Relaxed crystal structures

Mg2ZnN2 (I4/mmm), relaxed in HSE06:
{"group": "I4/mmm", "cell": {"a": 3.128, "c": 12.178}, "sites": [["Mg", "4e", 0, 0, 0.3265], ["Zn", "2a", 0, 0, 0], ["N", "4e", 0, 0, 0.1501]]}

Mg3AsN (I4/mcm), relaxed in HSE06:
{"group": "I4/mcm", "cell": {"a": 5.939, "c": 8.44}, "sites": [["As", "4b", 0, 0.5, 0.25], ["N", "4c", 0, 0, 0], ["Mg", "4a", 0, 0, 0.25], ["Mg", "8h", 0.2241, 0.7241, 0]]}

SrMg2Sb2 (P-3m1), relaxed in HSE06:
{"group": "P-3m1", "cell": {"a": 4.722, "c": 7.854}, "sites": [["Sr", "1a", 0, 0, 0], ["Mg", "2d", "1/3", "2/3", 0.3721], ["Sb", "2d", "1/3", "2/3", 0.7422]]}

Mg3BiSb (P3m1), relaxed in HSE06:
{"group": "P3m1", "cell": {"a": 4.618, "c": 7.294}, "sites": [["Mg", "1a", 0, 0, 0], ["Mg", "1b", "1/3", "2/3", 0.2638], ["Mg", "1c", "2/3", "1/3", 0.6411], ["Bi", "1a", 0, 0, 0.4132], ["Sb", "1b", "1/3", "2/3", 0.8632]]}
